Relaxed surfaces of Cu (Fm-3m)

Miller indices refer to the conventional cell with roughly a = 3.6 Å. A slab's termination, or an adsorbate's site, needn't be the most stable one. Unless it was free, the lattice is the bulk crystal's, which may come from another functional.

A (221) slab (Cu26), relaxed in r2SCAN:
26
Lattice="2.5291 0 0 0 7.5872 0 0 0 29.0427" pbc="T T F"
Cu 0 0.041 7.196
Cu 1.265 2.115 7.702
Cu 0 4.199 8.256
Cu 1.265 6.272 8.82
Cu 0 0.827 9.486
Cu 1.265 2.96 10.05
Cu 0 5.066 10.642
Cu 1.265 7.156 11.244
Cu 0 1.688 11.835
Cu 1.265 3.796 12.429
Cu 0 5.9 13.037
Cu 1.265 0.423 13.626
Cu 0 2.532 14.222
Cu 1.265 4.634 14.82
Cu 0 6.743 15.417
Cu 1.265 1.265 16.006
Cu 0 3.37 16.614
Cu 1.265 5.478 17.208
Cu 0 0.01 17.798
Cu 1.265 2.1 18.401
Cu 0 4.206 18.993
Cu 1.265 6.338 19.557
Cu 0 0.893 20.223
Cu 1.265 2.967 20.787
Cu 0 5.05 21.34
Cu 1.265 7.125 21.847

A (211) slab (Cu21), relaxed in r2SCAN:
21
Lattice="2.5291 0 0 0 6.1949 0 0 0 28.7416" pbc="T T F"
Cu 0 6.154 7.206
Cu 1.265 4.128 7.834
Cu 0 2.085 8.488
Cu 1.265 0.032 9.286
Cu 0 4.127 9.998
Cu 1.265 2.068 10.716
Cu 0 6.192 11.456
Cu 1.265 4.127 12.184
Cu 0 2.064 12.909
Cu 1.265 0 13.642
Cu 0 4.13 14.371
Cu 1.265 2.065 15.099
Cu 0 0.001 15.832
Cu 1.265 4.133 16.557
Cu 0 2.068 17.286
Cu 1.265 6.192 18.026
Cu 0 4.133 18.743
Cu 1.265 2.033 19.456
Cu 0 6.175 20.254
Cu 1.265 4.132 20.908
Cu 0 2.106 21.535

A (221) slab (Cu52), relaxed in r2SCAN:
52
Lattice="2.5291 0 0 0 15.1744 0 0 0 29.6388" pbc="T T F"
Cu 0 0.054 7.205
Cu 1.265 2.129 7.714
Cu 1.265 9.723 7.779
Cu 0 4.209 8.288
Cu 0 11.801 8.263
Cu 1.265 6.301 8.837
Cu 1.265 13.867 8.83
Cu 0 8.375 9.407
Cu 0 0.83 9.494
Cu 1.265 2.955 10.065
Cu 1.265 10.524 10.064
Cu 0 5.074 10.638
Cu 0 12.644 10.644
Cu 1.265 7.177 11.228
Cu 1.265 14.738 11.252
Cu 0 1.686 11.844
Cu 0 9.267 11.83
Cu 1.265 3.804 12.428
Cu 1.265 11.377 12.431
Cu 0 5.912 13.019
Cu 0 13.48 13.04
Cu 1.265 0.419 13.631
Cu 1.265 8.011 13.626
Cu 0 2.534 14.22
Cu 0 10.114 14.222
Cu 1.265 4.646 14.811
Cu 1.265 12.215 14.827
Cu 0 6.746 15.416
Cu 0 14.326 15.418
Cu 1.265 1.267 16.008
Cu 1.265 8.849 16.013
Cu 0 3.381 16.599
Cu 0 10.948 16.62
Cu 1.265 5.483 17.208
Cu 1.265 13.057 17.211
Cu 0 0 17.795
Cu 0 7.593 17.809
Cu 1.265 2.122 18.387
Cu 1.265 9.684 18.411
Cu 0 4.217 18.995
Cu 0 11.786 19
Cu 1.265 6.336 19.574
Cu 1.265 13.906 19.573
Cu 0 0.856 20.145
Cu 0 8.486 20.232
Cu 1.265 2.994 20.809
Cu 1.265 10.559 20.802
Cu 0 5.06 21.375
Cu 0 12.652 21.35
Cu 1.265 7.138 21.86
Cu 1.265 14.731 21.925
Cu 0 1.632 22.433
